Relaxed structures: P212121 Ag2GeO3(001) on I4/mmm Ca4Sb2O(001)

2 cells of Ag2GeO3(001) on 3 of Ca4Sb2O(001), with [100] along [010]; the film is strained by +1.3% and +0.6% in the plane and −1.2% along its normal. The learned potential PET-MAD placed the film on the substrate, for up to three pairs of terminations. DFT then relaxed up to 6 Å on each side of the interface, with the rest of the substrate held and the rest of the film rigid, and the same atoms of each slab alone.

The interface (40 Ag, 36 Ca, 20 Ge, 69 O and 18 Sb atoms), relaxed in r2SCAN+rVV10:
183
Lattice="4.679 0 0 0 14.0369 0 0 0 61.44" pbc="T T F"
Ca 0 0 6.6
Ca 0 4.679 6.6
Ca 0 9.357 6.6
Sb 2.336 2.341 6.836
Sb 2.336 7.02 6.836
Sb 2.336 11.699 6.836
Ca 0.001 2.338 9.126
O 0 4.677 9.069
Ca 2.338 4.676 9.125
Ca 0.001 7.017 9.126
O 0 9.356 9.069
Ca 2.338 9.355 9.125
Ca 0.001 11.696 9.126
O 0 14.035 9.069
Ca 2.338 14.034 9.125
Sb 2.339 2.34 11.393
Sb 2.339 7.019 11.393
Sb 2.339 11.697 11.393
Ca 0 0 11.815
Ca 0 4.679 11.815
Ca 0 9.358 11.815
Ca 2.339 2.34 14.569
Ca 2.339 7.019 14.569
Ca 2.339 11.697 14.569
Sb 0 0 14.991
Sb 0 4.679 14.991
Sb 0 9.358 14.991
Ca 2.339 0 17.255
Ca 0 2.34 17.255
O 2.339 2.34 17.255
Ca 2.339 4.679 17.255
Ca 0 7.019 17.255
O 2.339 7.019 17.255
Ca 2.339 9.358 17.255
Ca 0 11.697 17.255
O 2.339 11.697 17.255
Sb 0 0 19.519
Sb 0 4.679 19.519
Sb 0 9.358 19.519
Ca 2.339 2.34 19.941
Ca 2.339 7.019 19.941
Ca 2.339 11.697 19.941
Ca 0 0 22.695
Ca 0 4.679 22.695
Ca 0 9.358 22.695
Sb 2.339 2.34 23.117
Sb 2.339 7.019 23.117
Sb 2.339 11.697 23.117
O 4.671 9.358 24.98
O 0.002 0.025 25.341
Ca 4.666 7.128 25.339
Ca 2.338 13.972 25.336
Ca 0.008 2.322 25.377
Ca 2.351 4.711 25.372
Ca 2.331 9.408 25.382
Ca 4.671 11.622 25.363
O 0.011 4.678 25.455
Sb 2.31 11.716 27.533
Sb 2.272 7.088 27.558
Sb 2.412 2.307 27.796
Ca 4.626 13.933 27.948
Ca 0.088 4.645 28.053
Ag 4.575 7.699 28.688
Ca 4.591 10.785 29.542
O 0.102 5.578 29.964
O 0.24 13.096 29.999
Ag 2.155 8.339 30.078
Ag 1.666 1.054 30.184
Ag 3.921 2.552 30.213
O 2.678 4.45 31.33
O 3.006 11.649 31.289
Ge 3.893 5.748 31.41
O 0.948 9.858 31.364
Ge 4.074 13.062 31.517
O 3.303 7.337 31.8
O 3.293 0.504 31.906
O 0.693 2.505 31.984
Ge 1.69 11.066 32.354
Ge 1.472 3.955 32.52
O 0.563 12.428 32.714
O 0.305 5.291 32.762
Ag 1.762 7.404 33.237
Ag 1.786 0.519 33.38
O 2.31 10.756 33.962
Ag 3.891 2.276 34.081
O 2.264 3.837 34.08
Ag 3.812 9.186 34.215
Ag 3.574 5.63 34.819
Ag 3.556 12.614 34.794
O 0.29 0.415 34.905
O 0.36 7.475 34.859
Ag 0.918 3.823 35.777
Ag 0.918 10.841 35.777
Ge 1.197 0.346 36.393
O 2.367 1.703 36.412
Ge 1.197 7.364 36.393
O 2.367 8.721 36.412
O 2.014 5.871 36.649
O 2.014 12.89 36.649
O 4.351 3.503 37.468
O 4.351 10.522 37.468
O 0.025 0.65 37.702
Ge 3.536 2.009 37.723
O 0.025 7.668 37.702
Ge 3.536 9.028 37.723
Ag 3.254 5.547 38.345
Ag 3.254 12.566 38.345
O 2.712 1.924 39.265
O 2.712 8.943 39.265
Ag 1.244 3.66 39.39
Ag 1.244 10.679 39.39
Ag 1.412 0.151 39.911
Ag 1.412 7.169 39.911
O 4.622 5.434 40.033
O 4.622 12.452 40.033
Ag 4.079 2.038 40.954
Ag 4.079 9.057 40.954
O 2.628 4.161 41.594
Ge 3.798 5.518 41.576
O 2.628 11.179 41.594
Ge 3.798 12.536 41.576
O 2.982 7.011 41.83
O 2.982 14.03 41.83
O 0.647 2.358 42.645
O 0.647 9.377 42.645
Ge 1.457 3.854 42.905
O 0.287 5.211 42.889
Ge 1.457 10.873 42.905
O 0.287 12.229 42.889
Ag 1.741 0.312 43.525
Ag 1.741 7.33 43.525
O 2.282 3.936 44.447
O 2.282 10.955 44.447
Ag 3.752 2.201 44.563
Ag 3.752 9.22 44.563
Ag 3.583 5.711 45.097
Ag 3.583 12.729 45.097
O 0.374 0.43 45.21
O 0.374 7.448 45.21
Ag 0.918 3.823 46.137
Ag 0.918 10.841 46.137
Ge 1.197 0.346 46.753
O 2.367 1.703 46.772
Ge 1.197 7.364 46.753
O 2.367 8.721 46.772
O 2.014 5.871 47.009
O 2.014 12.89 47.009
O 4.351 3.503 47.828
O 4.351 10.522 47.828
O 0.025 0.65 48.062
Ge 3.536 2.009 48.083
O 0.025 7.668 48.062
Ge 3.536 9.028 48.083
Ag 3.254 5.547 48.705
Ag 3.254 12.566 48.705
O 2.712 1.924 49.625
O 2.712 8.943 49.625
Ag 1.322 3.743 49.803
Ag 1.322 10.762 49.803
Ag 1.457 0.167 50.257
Ag 1.457 7.185 50.257
O 0.011 5.496 50.442
O 0.011 12.514 50.442
Ag 4.141 2.112 51.184
Ag 4.141 9.13 51.184
O 2.776 4.226 52.008
O 2.776 11.244 52.008
Ge 3.998 5.494 52.068
Ge 3.998 12.512 52.068
O 3.394 0.04 52.488
O 3.394 7.058 52.488
O 0.872 2.355 52.713
O 0.872 9.374 52.713
Ag 1.299 0.291 53.393
Ge 1.678 3.758 53.38
O 0.524 5.136 53.35
Ag 1.299 7.31 53.393
Ge 1.678 10.777 53.38
O 0.524 12.155 53.35
Ag 3.625 1.686 54.167
Ag 3.625 8.704 54.167
O 2.502 3.403 54.815
O 2.502 10.421 54.815

The strained slab of P212121 Ag2GeO3(001) alone (40 Ag, 20 Ge and 60 O atoms), relaxed in r2SCAN+rVV10:
120
Lattice="4.679 0 0 0 14.0369 0 0 0 38.4" pbc="T T F"
O 0.129 5.949 6.664
O 0.126 12.966 6.661
Ag 1.223 0.689 7.277
Ag 1.222 7.709 7.279
Ag 3.586 2.092 8.018
Ag 3.584 9.111 8.015
O 2.797 4.269 8.101
Ge 3.962 5.636 8.1
O 2.796 11.287 8.101
Ge 3.961 12.655 8.098
O 3.15 0.024 8.745
O 3.152 7.044 8.747
O 1 2.327 8.974
O 0.996 9.346 8.976
Ge 1.601 3.897 9.384
Ge 1.599 10.917 9.384
O 0.366 5.153 9.476
O 0.365 12.173 9.474
Ag 1.738 0.269 10.273
Ag 1.739 7.287 10.273
O 2.329 3.883 10.989
O 2.328 10.903 10.989
Ag 3.788 2.209 11.151
Ag 3.789 9.228 11.15
Ag 3.63 5.631 11.654
Ag 3.63 12.65 11.654
O 0.311 0.444 11.85
O 0.311 7.463 11.85
Ag 0.931 3.831 12.73
Ag 0.931 10.849 12.73
Ge 1.21 0.354 13.346
Ge 1.21 7.372 13.346
O 2.38 1.711 13.365
O 2.38 8.729 13.365
O 2.027 5.879 13.603
O 2.027 12.898 13.603
O 4.364 3.511 14.421
O 4.364 10.53 14.421
O 0.038 0.658 14.656
Ge 3.549 2.017 14.677
O 0.038 7.676 14.656
Ge 3.549 9.036 14.677
Ag 3.267 5.555 15.299
Ag 3.267 12.573 15.299
O 2.725 1.932 16.219
O 2.725 8.951 16.219
Ag 1.258 3.668 16.344
Ag 1.258 10.687 16.344
Ag 1.425 0.159 16.864
Ag 1.425 7.177 16.864
O 4.635 5.442 16.987
O 4.635 12.46 16.987
Ag 4.092 2.046 17.907
Ag 4.092 9.065 17.907
O 2.641 4.169 18.548
Ge 3.811 5.526 18.529
O 2.641 11.187 18.548
Ge 3.811 12.544 18.529
O 2.995 0.001 18.784
O 2.995 7.019 18.784
O 0.66 2.366 19.599
O 0.66 9.385 19.599
O 0.3 5.219 19.843
O 0.3 12.237 19.843
Ge 1.47 3.862 19.859
Ge 1.47 10.88 19.859
Ag 1.755 0.32 20.479
Ag 1.755 7.338 20.479
O 2.295 3.944 21.401
O 2.295 10.963 21.401
Ag 3.765 2.209 21.516
Ag 3.765 9.227 21.516
Ag 3.596 5.718 22.051
Ag 3.596 12.737 22.051
O 0.387 0.438 22.164
O 0.387 7.456 22.164
Ag 0.931 3.831 23.09
Ag 0.931 10.849 23.09
Ge 1.21 0.354 23.706
O 2.38 1.711 23.725
Ge 1.21 7.372 23.706
O 2.38 8.729 23.725
O 2.027 5.879 23.963
O 2.027 12.898 23.963
O 4.364 3.511 24.781
O 4.364 10.53 24.781
O 0.038 0.658 25.016
Ge 3.549 2.017 25.037
O 0.038 7.676 25.016
Ge 3.549 9.036 25.037
Ag 3.267 5.555 25.659
Ag 3.267 12.573 25.659
O 2.725 1.932 26.579
O 2.725 8.951 26.579
Ag 1.335 3.751 26.757
Ag 1.335 10.77 26.757
Ag 1.47 0.175 27.21
Ag 1.47 7.193 27.21
O 0.025 5.504 27.395
O 0.025 12.522 27.395
Ag 4.154 2.119 28.138
Ag 4.154 9.138 28.138
O 2.789 4.234 28.962
Ge 4.011 5.501 29.021
O 2.789 11.252 28.962
Ge 4.011 12.52 29.021
O 3.407 0.048 29.441
O 3.407 7.066 29.441
O 0.885 2.363 29.667
O 0.885 9.381 29.667
Ag 1.312 0.299 30.346
Ge 1.691 3.766 30.334
O 0.537 5.144 30.304
Ag 1.312 7.317 30.346
Ge 1.691 10.784 30.334
O 0.537 12.162 30.304
Ag 3.639 1.694 31.121
Ag 3.639 8.712 31.121
O 2.515 3.411 31.769
O 2.515 10.429 31.769
